Relaxed structures: Fm-3m ScSe(100) on Fm-3m Cu(110)

6 cells of ScSe(100) on 10 of Cu(110), with [01-3] along [1-1-2]; the film is strained by +3.5% and −2.4% in the plane and +0.1% along its normal. The learned potential PET-MAD placed the film on the substrate, for up to three pairs of terminations. DFT then relaxed up to 6 Å on each side of the interface, with the rest of the substrate held and the rest of the film rigid, and the same atoms of each slab alone.

The interface (100 Cu, 30 Sc and 30 Se atoms), relaxed in r2SCAN+rVV10:
160
Lattice="5.0479 7.1388 0 -10.0957 3.5694 0 0 0 38.4" pbc="T T F"
Cu -3.782 1.783 6.966
Cu -1.258 1.783 6.966
Cu -8.83 5.352 6.966
Cu -6.306 5.352 6.966
Cu -3.782 5.352 6.966
Cu -1.258 5.352 6.966
Cu 1.266 5.352 6.966
Cu -6.306 8.921 6.966
Cu -3.782 8.921 6.966
Cu -1.258 8.921 6.966
Cu -10.092 3.568 8.102
Cu -7.568 3.568 8.102
Cu -5.044 3.568 8.102
Cu -2.52 3.568 8.102
Cu 0.004 3.568 8.102
Cu -7.568 7.137 8.102
Cu -5.044 7.137 8.102
Cu -2.52 7.137 8.102
Cu 0.004 7.137 8.102
Cu 2.528 7.137 8.102
Cu -3.781 1.785 9.399
Cu -1.257 1.785 9.399
Cu -8.829 5.354 9.399
Cu -6.305 5.354 9.399
Cu -3.781 5.354 9.399
Cu -1.257 5.354 9.399
Cu 1.267 5.354 9.399
Cu -6.305 8.924 9.399
Cu -3.781 8.924 9.399
Cu -1.257 8.924 9.399
Cu -10.094 3.569 10.634
Cu -7.57 3.569 10.634
Cu -5.046 3.569 10.634
Cu -2.523 3.569 10.634
Cu 0.001 3.569 10.634
Cu -7.57 7.139 10.634
Cu -5.046 7.139 10.634
Cu -2.523 7.139 10.634
Cu 0.001 7.139 10.634
Cu 2.525 7.139 10.634
Cu -3.786 1.785 11.872
Cu -1.262 1.785 11.872
Cu 1.262 1.785 11.872
Cu -6.31 5.354 11.872
Cu -3.786 5.354 11.872
Cu -1.262 5.354 11.872
Cu 1.262 5.354 11.872
Cu 3.786 5.354 11.872
Cu -3.786 8.924 11.872
Cu -1.262 8.924 11.872
Cu -10.091 3.572 13.131
Cu -7.573 3.571 13.131
Cu -5.053 3.572 13.137
Cu -2.522 3.571 13.111
Cu -0.002 3.566 13.145
Cu 2.524 3.572 13.145
Cu -5.051 7.138 13.111
Cu -2.521 7.136 13.137
Cu 0 7.138 13.132
Cu 2.518 7.137 13.13
Cu -3.798 1.799 14.377
Cu -1.259 1.762 14.386
Cu 1.265 1.798 14.409
Cu 1.254 5.341 14.409
Cu -6.328 5.351 14.397
Cu -3.788 5.354 14.382
Cu -1.248 5.358 14.397
Cu 3.779 5.377 14.386
Cu -3.778 8.91 14.377
Cu -1.264 8.924 14.404
Cu -10.066 3.569 15.633
Cu -7.578 3.559 15.618
Cu -2.507 3.572 15.556
Cu -5.069 7.137 15.555
Cu 0.001 7.15 15.618
Cu 2.489 7.139 15.632
Cu -0.004 3.544 15.666
Cu -5.065 3.589 15.657
Cu 2.523 3.595 15.667
Cu -2.512 7.12 15.658
Cu -1.268 1.728 16.9
Cu -3.794 1.824 16.887
Cu -3.789 5.354 16.89
Cu 3.785 5.411 16.9
Cu -3.784 8.885 16.887
Cu -8.798 5.349 16.991
Cu -6.344 5.357 16.953
Cu -1.234 5.352 16.954
Cu 1.22 5.36 16.991
Cu -1.266 8.925 16.966
Cu -2.515 3.573 17.944
Cu -5.064 7.136 17.943
Cu -7.566 3.497 18.053
Cu -0.027 3.465 18.149
Cu -10.089 3.57 18.126
Cu 2.545 3.673 18.15
Cu 2.509 7.139 18.124
Cu -0.013 7.215 18.052
Cu -5.014 3.59 18.186
Cu -2.564 7.119 18.186
Sc -8.059 5.318 19.901
Sc 0.471 5.393 19.895
Sc -1.27 8.925 19.968
Sc -2.964 3.545 20.443
Sc -4.625 7.166 20.442
Se 1.249 8.038 20.51
Se -3.79 9.812 20.509
Se -0.409 2.676 20.588
Se -5.501 4.495 20.56
Se 2.916 4.466 20.588
Se -2.087 6.216 20.561
Sc 3.777 7.141 20.566
Se -2.951 3.569 23.231
Sc -5.47 4.451 23.244
Se -7.997 5.351 23.199
Se 0.408 5.36 23.2
Sc -2.119 6.262 23.244
Se -4.638 7.142 23.23
Sc 1.259 8.022 23.225
Se -1.271 8.925 23.177
Sc -3.801 9.828 23.224
Sc -0.426 2.686 23.26
Sc 2.933 4.457 23.26
Se 3.777 7.141 23.267
Se -0.429 2.68 25.979
Sc -2.953 3.572 25.979
Se -5.477 4.464 25.979
Se 2.936 4.464 25.979
Sc -8.001 5.357 25.979
Sc 0.412 5.357 25.979
Se -2.112 6.249 25.979
Sc -4.636 7.141 25.979
Sc 3.777 7.141 25.979
Se 1.253 8.034 25.979
Sc -1.271 8.926 25.979
Se -3.794 9.819 25.979
Se -2.955 3.562 28.626
Se -8.002 5.347 28.626
Se 0.411 5.347 28.626
Se -4.637 7.132 28.626
Se 3.776 7.132 28.626
Se -1.272 8.916 28.626
Sc -0.428 2.67 28.769
Sc -5.476 4.455 28.769
Sc 2.937 4.455 28.769
Sc -2.111 6.239 28.769
Sc 1.254 8.024 28.769
Sc -3.793 9.809 28.769
Sc -2.952 3.566 31.19
Sc -7.999 5.351 31.19
Sc 0.414 5.351 31.19
Sc -4.634 7.135 31.19
Sc 3.779 7.135 31.19
Sc -1.269 8.92 31.19
Se -0.428 2.672 31.546
Se -5.476 4.457 31.546
Se 2.937 4.457 31.546
Se -2.111 6.242 31.546
Se 1.254 8.027 31.546
Se -3.793 9.811 31.546

The strained slab of Fm-3m ScSe(100) alone (30 Sc and 30 Se atoms), relaxed in r2SCAN+rVV10:
60
Lattice="5.0479 7.1388 0 -10.0957 3.5694 0 0 0 25.6" pbc="T T F"
Se -0.429 2.681 7.119
Se -5.477 4.465 7.119
Se 2.936 4.465 7.118
Se -2.112 6.25 7.118
Se 1.254 8.035 7.118
Se -3.794 9.82 7.118
Sc -2.953 3.573 7.557
Sc -8.001 5.357 7.557
Sc 0.413 5.359 7.558
Sc -4.635 7.143 7.558
Sc 3.777 7.142 7.558
Sc -1.27 8.927 7.558
Sc -0.43 2.682 9.906
Sc -5.478 4.466 9.906
Sc 2.936 4.468 9.906
Sc -2.112 6.252 9.906
Sc 1.253 8.035 9.906
Sc -3.795 9.82 9.906
Se -2.954 3.575 10.146
Se -8.002 5.359 10.146
Se 0.411 5.359 10.147
Se -4.636 7.144 10.147
Se 3.777 7.144 10.147
Se -1.271 8.929 10.147
Se -0.43 2.687 12.807
Sc -2.954 3.579 12.807
Se -5.478 4.472 12.807
Se 2.935 4.472 12.807
Sc -8.002 5.364 12.807
Sc 0.411 5.364 12.807
Se -2.113 6.256 12.807
Sc -4.636 7.149 12.807
Sc 3.777 7.149 12.807
Se 1.253 8.041 12.807
Sc -1.271 8.933 12.807
Se -3.795 9.826 12.807
Se -2.955 3.57 15.454
Se -8.003 5.354 15.454
Se 0.41 5.354 15.454
Se -4.638 7.139 15.454
Se 3.775 7.139 15.454
Se -1.273 8.924 15.454
Sc -0.429 2.677 15.597
Sc -5.477 4.462 15.597
Sc 2.936 4.462 15.597
Sc -2.112 6.246 15.597
Sc 1.254 8.031 15.597
Sc -3.794 9.816 15.597
Sc -2.952 3.573 18.018
Sc -8 5.358 18.018
Sc 0.413 5.358 18.018
Sc -4.635 7.143 18.018
Sc 3.778 7.143 18.018
Sc -1.27 8.927 18.018
Se -0.429 2.68 18.374
Se -5.477 4.464 18.374
Se 2.936 4.464 18.374
Se -2.112 6.249 18.374
Se 1.254 8.034 18.374
Se -3.794 9.819 18.374
